Relaxed crystal structures

Fe3Al (Pm-3n), relaxed in revTPSS:
{"group": "Pm-3n", "cell": {"a": 4.544}, "sites": [["Al", "2a", 0, 0, 0], ["Fe", "6c", 0.25, 0, 0.5]]}

Fe3Al (Pm-3m), relaxed in revTPSS:
{"group": "Pm-3m", "cell": {"a": 3.606}, "sites": [["Al", "1a", 0, 0, 0], ["Fe", "3c", 0, 0.5, 0.5]]}

FeAl (Imma), relaxed in revTPSS:
{"group": "Imma", "cell": {"a": 3.031, "b": 3.975, "c": 8.187}, "sites": [["Fe", "4e", 0, 0.25, 0.1389], ["Al", "4e", 0, 0.25, 0.6133]]}
